Relaxed structures: amorphous SiO2/HfO2 with an oxide layer of 75% Nb and 25% Ti

Each slab has the added oxide between SiO2 below and HfO2 above. Learned potentials melted, quenched and relaxed it. DFT then relaxed only its middle, for up to 12 steps.

A slab (Hf24Nb6O115Si24Ti2), relaxed in r2SCAN:
171
Lattice="10.5 0 0 0 10.5 0 0 0 30" pbc="T T F"
O 3.696 0.195 5.449
O 1.957 2.213 5.487
O 0.95 10.071 5.536
O 6.264 9.827 5.65
O 7.103 7.134 5.823
O 8.821 9.131 5.832
Si 2.177 0.62 5.91
O 6.562 4.452 5.918
O 9.173 5.46 5.913
O 1.336 4.87 6.003
O 0.394 7.495 6.164
Si 5.102 0.3 6.306
O 3.919 3.954 6.262
Si 7.304 8.705 6.278
Si 10.387 9.056 6.32
O 5.554 1.892 6.426
Si 2.313 3.588 6.354
Si 7.601 5.665 6.36
Si 0.138 5.901 6.514
Si 5.445 3.518 6.72
O 2.238 0.575 7.518
O 4.855 10.169 7.79
O 2.057 3.175 7.901
O 6.982 8.707 7.891
O 10.259 9.547 7.863
O 7.612 5.646 7.982
O 0.058 5.784 8.129
O 5.776 3.847 8.31
Si 1.889 1.726 8.585
O 4.657 7.613 8.695
Si 5.565 8.991 8.656
O 0.335 1.472 8.982
Si 6.919 4.729 9.114
O 1.92 7.437 9.21
Si 10.296 10.442 9.192
O 8.707 0.08 9.43
Si 0.674 6.384 9.483
O 7.923 3.578 9.768
Si 3.438 7.544 9.81
O 2.615 1.415 9.981
O 6.215 9.599 10.059
O 1.33 5.08 10.164
O 6.225 5.447 10.399
O 9.962 7.064 10.351
O 0.639 9.885 10.444
O 3.5 3.613 10.602
O 3.688 8.903 10.639
Si 7.637 10.233 10.57
O 3.63 6.238 10.738
Si 2.676 4.955 11.049
O 7.396 1.233 11.221
Si 3.413 2.081 11.207
Si 7.944 2.793 11.207
O 4.484 0.866 11.489
O 8.406 9.065 11.461
Si 9.518 7.874 11.696
O 9.4 2.759 11.942
Si 3.976 9.865 11.934
Si 6.044 4.99 11.965
Si 0.928 9.879 12.057
O 7.064 3.766 12.182
O 0.378 8.405 12.418
O 2.061 5.113 12.54
O 2.459 10.06 12.506
O 4.682 4.44 12.649
O 2.942 2.442 12.738
O 0.076 0.495 12.84
O 6.211 6.385 12.806
O 8.908 6.885 12.833
O 4.952 9.16 13.018
Si 4.003 3.314 13.645
Nb 9.658 1.958 13.662
O 7.936 1.93 14.144
O 5.178 2.338 14.135
O 3.576 7.082 14.06
Nb 5.404 7.514 14.05
Ti 2.411 5.687 14.207
Si 8.623 7.343 14.359
O 7.25 8.29 14.503
O 10.387 3.304 14.71
O 3.246 4.155 14.801
O 9.581 8.489 14.995
O 0.92 6.113 15.083
O 8.52 6.027 15.312
Ti 6.456 2.224 15.409
O 9.841 0.587 15.494
O 5.665 6.604 15.676
O 7.036 0.295 15.887
O 6.73 3.863 15.994
Hf 10.238 4.816 15.976
Nb 8.277 9.48 16.086
O 2.107 1.083 16.347
O 4.995 1.795 16.633
Hf 7.025 5.764 16.938
Nb 0.437 0.461 16.976
O 4.227 9.376 17.11
O 1.143 4.195 17.179
O 7.833 7.982 17.242
Nb 3.804 0.694 17.308
O 1.222 9.323 17.369
O 8.844 4.699 17.473
O 9.182 10.037 17.717
O 10.466 1.689 18.486
O 6.031 6.915 18.647
O 2.811 1.797 18.679
O 7.276 1.864 18.662
O 6.63 4.643 18.693
O 3.151 7.178 18.817
Hf 1.382 3.298 18.856
O 10.148 7.197 18.885
Hf 4.768 8.634 18.962
O 4.794 0.333 19.085
Hf 8.267 3.537 19.098
Hf 1.429 8.31 19.094
Hf 8.582 8.731 19.229
O 6.623 9.346 19.384
O 10.252 4.152 19.723
O 2.944 9.493 19.947
O 0.152 9.602 19.936
O 2.449 4.438 19.973
Hf 6.662 0.826 20.178
Nb 6.412 5.919 20.308
Hf 3.28 0.936 20.459
Hf 10.047 0.919 20.485
Hf 9.953 5.989 20.488
Hf 3.275 6.059 20.499
O 8.106 4.956 20.62
O 8.401 10.266 20.593
O 4.991 4.906 20.733
O 8.374 7.385 20.825
O 1.407 1.878 20.873
O 8.465 2.245 20.875
O 1.376 7.041 20.878
O 4.952 7.467 20.872
O 4.969 1.883 20.984
O 3.15 0.901 22.566
O 6.655 0.901 22.566
O 10.153 0.901 22.567
O 3.158 6.152 22.566
O 6.659 6.151 22.563
O 10.155 6.15 22.565
O 3.159 3.429 22.766
O 6.66 3.43 22.763
O 10.158 3.429 22.765
O 3.157 8.68 22.761
O 6.656 8.679 22.758
O 10.158 8.679 22.761
Hf 1.408 7.568 23.048
Hf 4.907 7.567 23.046
Hf 8.407 7.567 23.046
Hf 1.407 2.317 23.052
Hf 4.91 2.319 23.051
Hf 8.408 2.317 23.052
Hf 6.656 10.152 24.15
Hf 3.159 4.903 24.153
Hf 6.66 4.906 24.151
Hf 10.158 4.903 24.153
Hf 3.156 10.155 24.151
Hf 10.155 10.153 24.151
O 1.404 0.949 24.525
O 4.904 0.95 24.523
O 8.405 0.95 24.527
O 1.408 6.198 24.521
O 4.91 6.199 24.52
O 8.407 6.202 24.524
O 1.407 3.757 24.58
O 4.911 3.759 24.577
O 8.408 3.76 24.577
O 1.406 9.008 24.573
O 4.907 9.007 24.574
O 8.405 9.009 24.57

A slab (Hf24Nb6O115Si24Ti2), relaxed in r2SCAN:
171
Lattice="10.5 0 0 0 10.5 0 0 0 30" pbc="T T F"
O 8.274 3.358 5.407
O 6.327 1.685 5.489
O 5.627 4.313 5.723
O 10.084 5.055 5.816
O 4.597 10.316 5.848
O 1.891 0.118 5.947
Si 6.782 3.162 5.979
O 0.167 2.249 6.122
O 9.786 10.264 6.248
Si 9.652 3.538 6.263
O 1.067 7.062 6.269
O 9.02 7.674 6.289
Si 5.993 0.391 6.416
O 7.184 9.766 6.351
O 3.271 8.268 6.488
O 3.303 5.57 6.564
Si 10.114 6.482 6.627
Si 3.222 9.884 6.569
Si 0.534 0.724 6.651
Si 8.67 9.215 6.779
Si 4.653 4.762 6.988
Si 2.508 6.942 6.981
O 6.888 3.154 7.607
O 4.352 3.371 7.825
O 9.363 3.619 7.846
O 5.704 0.952 7.94
O 5.41 5.811 7.954
O 3.261 10.345 8.121
O 9.987 6.098 8.219
O 0.81 0.624 8.28
Si 5.638 2.513 8.413
O 8.748 9.251 8.401
O 2.224 7.022 8.573
Si 9.175 4.836 8.885
O 6.569 7.898 8.899
O 7.698 5.417 9.149
Si 2.168 0.381 9.17
Si 6.348 6.304 9.154
Si 7.773 8.781 9.602
O 1.709 9.464 9.921
O 2.694 1.672 9.961
O 5.788 2.649 9.999
Si 2.085 7.87 9.98
O 9.991 4.696 10.269
O 7.223 10.143 10.264
O 2.044 4.372 10.425
O 5.597 5.941 10.549
O 1.019 6.915 10.786
O 8.298 2.951 10.87
O 3.393 7.91 10.938
O 8.37 7.889 10.863
Si 2.167 2.827 10.992
Si 0.847 5.34 11.003
Si 6.779 2.686 11.287
O 0.656 2.319 11.354
O 4.955 9.891 11.503
Si 6.491 10.285 11.703
Ti 9.797 3.339 11.945
O 6.614 1.326 12.15
Si 5.812 5.504 12.092
Si 3.768 8.987 12.098
O 3.188 2.92 12.226
O 6.265 3.909 12.242
O 0.36 4.816 12.459
Si 7.924 7.798 12.463
O 6.939 6.512 12.666
O 7.171 9.232 12.74
O 2.66 9.977 12.71
O 4.475 5.356 12.984
O 4.285 8.108 13.382
O 9.161 2.679 13.504
O 9.077 7.625 13.576
Nb 4.109 3.581 13.801
O 1.015 1.542 14.004
O 4.289 1.743 14.261
Hf 2.687 0.589 14.397
O 2.036 6.852 14.422
Si 3.296 7.82 14.618
Nb 9.791 1.37 14.721
O 2.66 4.018 14.823
O 10.145 9.981 14.802
O 7.855 0.857 14.99
Ti 9.425 8.396 15.242
O 5.417 4.051 15.283
O 2.86 9.233 15.353
Hf 2.315 5.583 15.979
O 3.99 7.133 15.955
O 7.836 8.839 16.023
O 8.177 4.021 16.257
Nb 6.988 0.022 16.392
O 2.284 1.065 16.369
O 5.205 10.008 16.36
O 10.175 1.98 16.455
O 10.38 7.764 16.637
Nb 6.411 4.011 16.817
O 0.551 5.279 16.83
O 6.561 1.93 17.098
Hf 3.801 8.818 17.256
Hf 9.81 3.798 17.416
O 3.416 4.872 17.53
O 6.527 5.762 17.54
Nb 1.27 1.03 17.893
O 2.387 7.177 18.047
O 7.718 0.066 18.202
O 0.995 2.965 18.319
O 2.472 9.819 18.342
Hf 0.123 6.963 18.431
O 10.381 10.393 18.362
O 5.342 8.461 18.638
O 5.73 3.473 18.697
O 8.524 2.879 18.829
Si 3.053 5.843 18.769
O 8.703 7.866 18.836
O 9.533 5.282 18.944
Hf 6.881 7.09 19.019
Nb 6.752 1.673 19.11
O 5.1 0.834 19.355
O 1.778 5.28 19.61
O 2.011 1.278 19.748
O 4.366 6.02 19.711
Hf 8.965 9.756 19.921
O 0.442 8.145 20.1
Hf 1.721 3.312 20.201
O 7.065 5.551 20.328
Hf 1.671 9.767 20.345
Hf 8.636 4.159 20.387
Hf 5.287 4.386 20.422
Hf 5.37 9.621 20.399
O 7.322 0.393 20.521
O 6.928 2.992 20.847
O 3.639 3.255 20.846
O 6.902 8.305 20.77
O 3.527 8.879 20.834
O 10.41 0.072 20.91
O 10.39 3.212 20.916
O 1.763 4.269 22.503
O 5.264 4.274 22.505
O 8.755 4.274 22.505
O 1.763 9.518 22.498
O 5.264 9.522 22.5
O 8.754 9.523 22.5
O 1.766 1.743 22.694
O 5.268 1.745 22.7
O 8.766 1.747 22.698
O 1.765 6.992 22.696
O 5.266 6.995 22.7
O 8.764 6.995 22.698
Hf 0.016 2.858 22.986
Hf 3.516 2.859 22.985
Hf 7.016 2.863 22.989
Hf 0.016 8.107 22.982
Hf 3.517 8.108 22.983
Hf 7.015 8.112 22.986
Hf 1.766 0.271 24.081
Hf 5.267 0.272 24.085
Hf 8.765 0.273 24.084
Hf 1.766 5.522 24.086
Hf 5.266 5.523 24.09
Hf 8.764 5.524 24.089
O 0.017 1.419 24.511
O 3.515 1.418 24.512
O 7.017 1.42 24.512
O 0.014 4.228 24.457
O 3.516 4.228 24.459
O 7.013 4.23 24.467
O 0.016 6.67 24.512
O 3.515 6.67 24.513
O 7.017 6.671 24.514
O 0.013 9.477 24.451
O 3.515 9.477 24.454
O 7.014 9.479 24.462

A slab (Hf24Nb6O115Si24Ti2), relaxed in r2SCAN:
171
Lattice="10.5 0 0 0 10.5 0 0 0 30" pbc="T T F"
O 10.432 10.447 5.27
O 2.629 0.649 5.371
O 0.204 5.222 5.368
O 7.85 9.579 5.393
O 0.784 2.546 5.548
O 2.8 4.302 5.487
O 5.471 4.987 5.599
O 8.093 5.905 5.559
O 9.876 7.841 5.721
O 6.049 7.687 5.752
O 5.212 10.276 5.767
Si 1.084 0.961 5.851
Si 1.238 4.073 5.949
Si 9.383 9.387 5.963
O 4.524 2.376 6.083
Si 6.55 6.152 6.066
Si 9.622 6.257 6.068
Si 4.026 0.804 6.239
Si 4.257 4.004 6.183
Si 6.425 9.243 6.151
O 1.032 0.646 7.439
O 1.184 4.244 7.561
O 9.28 9.691 7.568
O 4.113 4.438 7.74
O 6.723 6.075 7.66
O 9.85 6.064 7.687
O 3.598 0.367 7.772
O 6.734 9.429 7.753
Si 8.024 10.09 8.517
Si 2.177 0.593 8.561
O 7.815 1.216 8.607
Si 0.467 5.274 8.581
O 5.628 2.714 8.886
O 1.426 6.562 8.985
Si 4.794 4.075 9.143
Si 6.473 6.498 9.206
O 1.783 9.54 9.198
O 2.123 1.781 9.617
O 5.341 7.617 9.578
Si 6.904 2.07 9.67
O 10.487 4.322 9.791
O 5.79 5.153 9.777
O 7.927 6.904 9.835
Si 1.49 8.02 9.786
O 8.26 9.453 9.974
O 3.597 3.91 10.196
O 10.451 8.016 10.422
O 7.694 3.222 10.498
Si 8.829 8.052 10.566
O 4.335 9.794 10.577
O 6.289 1.046 10.745
O 2.816 7.729 10.727
Si 2.782 2.681 10.811
Si 4.381 8.179 10.777
Si 0.041 3.489 11.187
O 10.095 1.902 11.289
Si 4.914 0.55 11.396
O 3.819 1.722 11.574
O 1.598 3.388 11.67
Si 7.87 3.989 11.938
O 7.073 5.395 11.998
O 9.475 4.263 12.126
O 5.081 7.791 12.225
O 8.499 7.904 12.193
O 9.567 10.103 12.492
Si 10.316 1.012 12.636
O 1.407 0.633 12.845
O 5.289 10.498 12.85
O 7.329 3.106 13.173
Nb 6.527 6.72 13.264
Si 9.489 8.691 13.285
O 0.353 7.903 13.549
O 9.827 1.756 13.993
O 4.729 2.916 14.187
O 3.079 8.492 14.249
Nb 4.674 9.339 14.182
O 5.511 5.866 14.342
O 8.3 6.066 14.27
O 6.551 8.459 14.305
Si 1.929 0.603 14.379
O 3.522 0.527 14.625
O 7.122 0.805 14.577
Nb 6.396 2.65 14.786
O 8.959 8.969 14.816
O 1.654 2.066 15.073
Hf 1.297 8.013 15.296
O 1.117 10.088 15.334
O 2.576 6.446 15.621
Nb 7.464 9.856 15.637
Ti 10.242 2.025 15.781
Hf 3.548 2.411 15.932
Nb 8.841 5.49 15.881
O 5.345 9.668 15.924
O 7.203 3.989 15.975
O 9.867 3.751 16.158
O 10.375 6.579 16.196
O 5.474 1.739 16.316
O 4.638 4.182 16.428
O 8.895 0.943 16.508
O 2.223 3.741 16.929
Nb 3.249 5.399 16.929
O 7.484 6.314 16.884
Ti 6.237 5.051 17.381
O 1.306 8.531 17.364
O 3.257 1.138 17.463
O 7.194 9.866 17.496
O 0.576 1.693 17.621
Hf 5.231 0.259 17.74
O 4.717 6.038 18.044
Hf 1.618 10.409 18.143
O 3.773 9.318 18.182
Hf 0.351 7.013 18.409
O 6.797 1.728 18.469
Hf 0.736 3.611 18.506
O 2.12 5.66 18.485
O 9.15 7.896 18.516
Hf 8.746 1.058 18.62
O 9.935 5.177 18.689
O 7.05 4.589 18.88
O 10.177 10.195 19.088
O 9.453 2.845 19.362
O 4.505 3.695 19.441
O 5.071 0.393 19.835
Hf 5.823 2.416 20.025
O 1.831 3.7 20.145
Hf 3.59 5.334 20.054
Hf 3.799 9.212 20.119
O 2.092 10.35 20.089
Hf 8.521 4.659 20.248
O 3.639 7.249 20.203
Hf 8.995 8.753 20.234
O 0.786 7.266 20.302
O 7.843 10.407 20.29
O 7.993 6.943 20.707
O 7.343 3.15 21.026
O 5.147 5.525 21.729
O 5.237 8.879 21.662
O 10.395 5.102 21.751
O 2.547 8.791 21.929
O 10.429 8.915 21.869
O 0.136 1.671 21.959
O 5.359 1.825 21.986
O 2.625 5.329 21.988
O 2.564 1.673 22.074
Hf 1.724 3.536 22.216
Hf 1.518 6.991 22.234
Hf 6.551 10.485 22.222
O 7.819 5.029 22.278
Hf 1.436 10.487 22.298
Hf 6.76 6.856 22.405
O 7.795 8.881 22.449
O 7.87 1.397 22.874
Hf 4.034 8.764 23.343
Hf 6.671 3.334 23.364
Hf 9.398 5.215 23.462
Hf 4.154 5.465 23.497
Hf 9.456 8.556 23.5
Hf 4.086 1.577 23.596
Hf 9.631 1.877 23.595
O 0.395 3.54 23.741
O 3.31 3.541 23.666
O 0.204 6.967 23.804
O 2.891 7.081 23.832
O 5.383 7.293 23.779
O 5.329 10.3 23.791
O 8.264 6.907 23.923
O 2.78 10.424 23.905
O 10.303 10.452 23.948
O 8.482 3.487 24.304
O 5.842 4.82 24.283
O 5.612 2.268 24.603

A slab (Hf24Nb6O115Si24Ti2), relaxed in r2SCAN:
171
Lattice="10.5 0 0 0 10.5 0 0 0 30" pbc="T T F"
O 8.019 7.15 5.374
O 6.321 9.27 5.479
O 5.318 6.712 5.625
O 8.17 0.663 5.829
O 4.869 4.063 5.766
O 5.598 1.404 6.001
O 0.346 6.641 6.021
Si 6.573 7.713 5.952
O 3.066 2.214 6.179
Si 6.651 0.181 6.266
O 2.818 5.676 6.272
O 0.367 1.914 6.417
Si 4.449 5.534 6.366
Si 9.285 6.987 6.412
Si 4.62 2.615 6.499
O 8.524 3.012 6.598
Si 9.27 1.555 6.694
O 1.88 10.378 6.744
Si 1.857 1.486 6.976
Si 1.638 6.504 7.023
O 9.398 8.479 7.065
O 8.886 5.684 7.295
O 2.342 7.92 7.343
O 6.735 7.722 7.572
Si 8.494 4.187 7.711
O 6.513 10.289 7.864
O 9.37 0.597 8.017
O 4.791 5.529 7.962
Si 1.972 9.331 7.978
O 4.869 2.918 8.1
Si 9.541 9.507 8.321
O 7.057 4.287 8.411
O 1.124 5.967 8.489
O 2.27 1.735 8.564
O 9.59 3.572 8.739
Si 6.81 8.898 8.681
Si 5.484 4.293 8.756
O 0.569 9.319 8.814
O 3.149 9.835 8.97
O 8.37 9.022 9.353
Si 2.795 0.697 9.764
Si 0.883 6.175 10.065
O 6.053 8.861 10.081
Si 10.082 4.251 10.173
O 9.749 5.897 10.223
O 5.092 4.366 10.317
O 1.196 4.571 10.439
O 4.193 1.011 10.493
O 1.458 7.545 10.684
O 1.741 0.006 10.859
Si 1.98 8.949 11.446
O 9.538 3.511 11.496
Ti 7.572 8.878 11.492
O 3.586 8.737 11.577
Ti 4.739 10.138 11.659
Si 4.853 4.284 11.927
O 7.358 7.217 12.085
O 9.186 9.316 12.208
O 6.448 9.967 12.357
O 4.889 2.76 12.477
O 3.436 4.923 12.45
O 6.114 4.997 12.609
O 1.234 8.958 12.871
Si 9.817 4.161 12.986
O 3.887 0.4 13.085
O 0.806 4.791 13.137
Si 7.231 6.003 13.151
O 8.677 5.261 13.255
Si 3.909 1.948 13.497
O 2.473 2.713 13.481
Si 2.329 4.353 13.537
Nb 10.189 9.317 13.914
O 9.756 2.963 14.05
O 9.367 0.429 14.471
O 6.794 6.57 14.597
O 8.959 8.037 14.578
O 7.387 2.329 14.921
Si 8.967 1.911 14.961
O 4.567 2.021 14.984
O 2.637 4.837 15.044
O 0.761 8.886 15.452
Nb 7.963 7.342 15.972
O 1.559 0.803 16.117
Nb 5.93 2.657 16.116
O 8.395 5.401 16.161
O 5.091 4.313 16.356
O 9.44 2.085 16.509
O 6.63 8.55 16.639
O 3.923 9.639 16.607
Hf 3.292 4.997 16.904
Hf 1.939 9.507 16.88
O 0.315 4.076 17.001
O 2.925 6.929 17.214
O 5.942 1.117 17.271
Hf 0.916 2.135 17.331
Nb 8.953 4.118 17.314
O 9.228 7.589 17.355
O 7.195 3.27 17.561
O 2.74 3.035 17.717
Nb 5.448 9.643 17.656
O 1.647 0.585 18.681
O 1.306 8.554 18.675
O 9.043 5.168 18.843
O 4.172 5.468 18.91
O 4.758 8.449 18.951
O 7.045 10.128 19.047
O 4.365 0.478 19.083
O 8.8 2.097 19.141
O 1.219 5.955 19.133
Hf 10.062 7.258 19.178
Hf 6.703 1.842 19.278
O 4.851 2.868 19.306
Hf 2.995 7.155 19.269
Nb 3.14 2.046 19.469
O 0.852 2.817 19.483
O 8.114 7.338 19.907
Si 9.938 2.347 20.238
O 6.835 3.7 20.32
O 9.998 8.929 20.431
Hf 1.238 9.956 20.466
Hf 4.841 4.596 20.584
O 2.954 3.512 20.731
Hf 1.156 4.712 20.708
Hf 8.076 5.268 20.691
O 2.874 8.775 20.714
Hf 7.866 9.197 20.665
Hf 4.69 9.803 20.747
O 2.816 0.879 21.065
O 6.256 0.947 21.078
O 10.182 0.98 21.057
O 9.737 3.685 21.1
O 2.876 6.039 21.094
O 10.048 6.16 21.103
O 6.236 5.98 21.159
O 6.167 8.658 21.311
O 1.12 4.934 22.762
O 4.615 4.935 22.764
O 8.124 4.938 22.764
O 1.115 10.185 22.756
O 4.625 10.186 22.758
O 8.119 10.187 22.757
O 1.123 2.213 22.945
O 4.618 2.214 22.95
O 8.121 2.213 22.95
O 1.121 7.459 22.954
O 4.62 7.462 22.952
O 8.118 7.462 22.953
Hf 2.87 1.096 23.235
Hf 6.369 1.096 23.238
Hf 9.871 1.094 23.237
Hf 2.869 6.343 23.247
Hf 6.368 6.346 23.244
Hf 9.869 6.343 23.247
Hf 1.122 3.678 24.343
Hf 4.619 3.679 24.345
Hf 8.123 3.679 24.343
Hf 1.12 8.929 24.341
Hf 4.621 8.93 24.341
Hf 8.12 8.933 24.342
O 2.865 4.969 24.72
O 6.37 4.972 24.715
O 9.874 4.971 24.721
O 2.867 10.22 24.703
O 6.372 10.225 24.713
O 9.869 10.223 24.712
O 2.869 2.526 24.77
O 6.369 2.532 24.766
O 9.873 2.529 24.763
O 2.872 7.779 24.773
O 6.368 7.782 24.77
O 9.868 7.781 24.77

A slab (Hf24Nb6O115Si24Ti2), relaxed in r2SCAN:
171
Lattice="10.5 0 0 0 10.5 0 0 0 30" pbc="T T F"
O 5.676 0.878 5.344
O 5.989 3.707 5.476
O 4.788 8.552 5.56
O 7.83 5.786 5.751
O 5.156 6.067 6.106
Si 5.959 2.256 6.226
O -0.001 6.681 6.199
O 2.629 6.923 6.238
Si 5.198 10.013 6.163
Si 6.423 5.077 6.252
Si 4.192 7.309 6.466
O 2.158 2.069 6.62
O 1.403 4.589 6.615
Si 8.938 6.659 6.606
O 8.448 8.192 6.599
O 8.978 0.225 6.834
O 7.445 2.252 6.849
O 3.774 10.405 6.832
Si 1.363 6.176 6.939
O 10.113 2.678 7.142
O 6.44 9.789 7.184
O 4.737 2.256 7.326
Si 1.163 3.161 7.302
Si 3.377 1.341 7.416
Si 8.837 1.728 7.446
Si 8.029 9.513 7.392
O 6.666 4.734 7.846
O 8.926 6.031 8.117
O 4.245 7.67 8.063
O 1.363 6.406 8.566
O 6.693 7.176 8.687
Si 7.486 5.762 8.8
O 2.813 1.052 8.913
O 1.645 3.34 8.857
O 8.263 9.516 9.002
O 8.643 1.626 9.054
Si 5.213 7.354 9.304
O 6.191 0.919 9.784
Si 2.486 2.338 9.822
Si 7.779 0.434 9.872
Si 1.693 6.974 10.052
O 4.933 5.986 10.154
O 2.686 8.27 10.231
O 4.023 2.69 10.256
O 7.465 5.189 10.305
O 5.189 8.654 10.258
O 0.301 7.581 10.572
Si 4.973 1.424 10.758
O 1.549 1.936 11.04
O 2.183 5.768 11.038
Si 3.851 9.084 11.044
O 3.942 0.193 11.086
Si 6.166 5.641 11.191
O 0.134 10.176 11.3
O 7.952 0.323 11.52
Si 10.424 8.609 11.733
O 6.472 7.085 11.814
Si 0.686 1.02 12.031
O 8.896 8.192 11.986
O 5.548 1.976 12.157
O 5.851 4.62 12.346
Si 2.215 5.137 12.537
O 10.116 2.092 12.643
O 3.732 8.64 12.601
O 3.252 3.903 12.757
O 0.72 4.577 12.849
Si 7.588 7.68 12.774
O 0.78 8.37 13.13
Si 7.762 10.492 13.133
Ti 4.934 3.342 13.204
O 1.611 0.526 13.264
O 6.973 9.069 13.368
Si 0.07 3.306 13.629
O 2.652 6.259 13.623
O 7.986 6.413 13.701
O 9.236 10.203 13.816
O 7.033 1.068 14.127
Nb 3.094 8.003 14.261
O 4.167 1.748 14.427
O 9.256 3.897 14.365
O 1.2 2.732 14.668
Nb 2.446 1.276 14.831
Nb 10.339 8.981 14.785
O 5.654 3.71 14.938
O 2.753 9.818 15.127
Nb 8.95 5.598 15.159
O 4.587 7.764 15.202
O 9.286 7.662 15.333
Nb 5.989 1.484 15.713
O 1.583 7.798 15.727
O 0.048 5.561 16.191
O 0.165 10.076 16.229
O 5.457 10.341 16.244
O 7.588 5.331 16.327
O 2.36 1.128 16.734
Hf 5.168 4.607 16.705
O 3.335 5.271 16.8
O 7.396 1.956 16.882
O 4.755 2.523 16.987
Ti 5.228 8.413 17.078
Hf 1.894 9.565 17.103
Hf 1.591 6.201 17.271
O 5.867 6.648 17.269
O 3.553 8.313 17.71
O 8.657 7.804 17.917
Nb 7.675 6.332 18.258
O 1.056 7.995 18.317
Hf 3.572 1.587 18.425
O 8.675 4.623 18.397
O 6.143 4.156 18.533
O 6.117 9.096 18.47
Hf 7.745 2.749 18.672
O 0.921 5.268 18.933
O 2.564 10.288 18.913
O 2.795 3.201 18.989
O 10.108 10.278 19.205
O 9.584 2.52 19.528
O 5.011 1.039 19.609
Hf 9.853 8.31 19.607
O 3.159 6.5 19.739
O 6.563 6.617 19.762
O 7.493 1.158 19.924
Hf 2.785 8.446 19.916
Hf 9.825 4.608 20.128
O 9.127 6.485 20.052
Hf 6.126 10.044 20.22
Hf 2.573 4.671 20.263
Hf 6.09 4.882 20.485
Hf 9.318 0.76 20.583
O 7.785 3.867 20.796
O 8.165 9.278 20.759
O 4.409 3.98 20.907
O 0.982 8.523 20.865
O 4.489 8.949 20.852
O 0.937 3.771 20.991
O 2.693 5.024 22.513
O 6.19 5.027 22.513
O 9.684 5.028 22.514
O 2.692 10.274 22.514
O 6.191 10.278 22.515
O 9.684 10.279 22.515
O 2.696 2.498 22.705
O 6.197 2.501 22.711
O 9.696 2.502 22.711
O 2.697 7.749 22.706
O 6.197 7.751 22.711
O 9.695 7.753 22.711
Hf 0.946 3.615 22.997
Hf 4.446 3.616 22.997
Hf 7.945 3.618 23
Hf 0.947 8.865 22.998
Hf 4.447 8.865 22.999
Hf 7.945 8.868 23.002
Hf 2.696 1.029 24.097
Hf 6.196 1.03 24.1
Hf 9.695 1.032 24.1
Hf 2.697 6.278 24.096
Hf 6.197 6.278 24.099
Hf 9.695 6.281 24.099
O 0.949 2.177 24.524
O 4.444 2.177 24.524
O 7.947 2.18 24.526
O 0.943 4.986 24.465
O 4.446 4.984 24.469
O 7.941 4.988 24.472
O 0.949 7.426 24.523
O 4.446 7.426 24.525
O 7.947 7.429 24.526
O 0.943 10.236 24.467
O 4.447 10.235 24.47
O 7.941 10.239 24.475
